Relaxed crystal structures

Zr4V4Ni3Ru (Amm2), relaxed in r2SCAN:
{"group": "Amm2", "cell": {"a": 8.372, "b": 5.1, "c": 8.737}, "sites": [["Zr", "4c", 0.191, 0, 0], ["Zr", "4c", 0.3193, 0, 0.3324], ["V", "4c", 0.266, 0, 0.6686], ["V", "4d", 0, 0.2488, 0.253], ["Ni", "2b", 0.5, 0, 0.8397], ["Ni", "4e", 0.5, 0.2443, 0.0828], ["Ru", "2a", 0, 0, 0.4992]]}

Zr4V4Ni3Ru (Pm), relaxed in r2SCAN:
{"group": "Pm", "cell": {"a": 5.047, "b": 8.21, "c": 5.116, "beta": 118.23}, "sites": [["Zr", "2c", 0.3333, 0.1865, 0.6667], ["Zr", "2c", 0.6648, 0.3123, 0.3296], ["V", "2c", -0.002, 0.2558, -0.0049], ["V", "1a", 0.8247, 0, 0.1702], ["Ni", "1a", 0.8309, 0, 0.662], ["Ru", "1a", 0.3332, 0, 0.1664], ["V", "1b", 0.1729, 0.5, 0.8191], ["Ni", "1b", 0.1688, 0.5, 0.3313], ["Ni", "1b", 0.6632, 0.5, 0.8292]]}

Zr3CBi (Pnma), relaxed in r2SCAN:
{"group": "Pnma", "cell": {"a": 6.777, "b": 9.218, "c": 6.233}, "sites": [["Bi", "4c", 0.0887, 0.25, 0.9516], ["C", "4b", 0, 0, 0.5], ["Zr", "4c", 0.5057, 0.25, 0.0832], ["Zr", "8d", 0.3013, 0.0313, 0.6784]]}
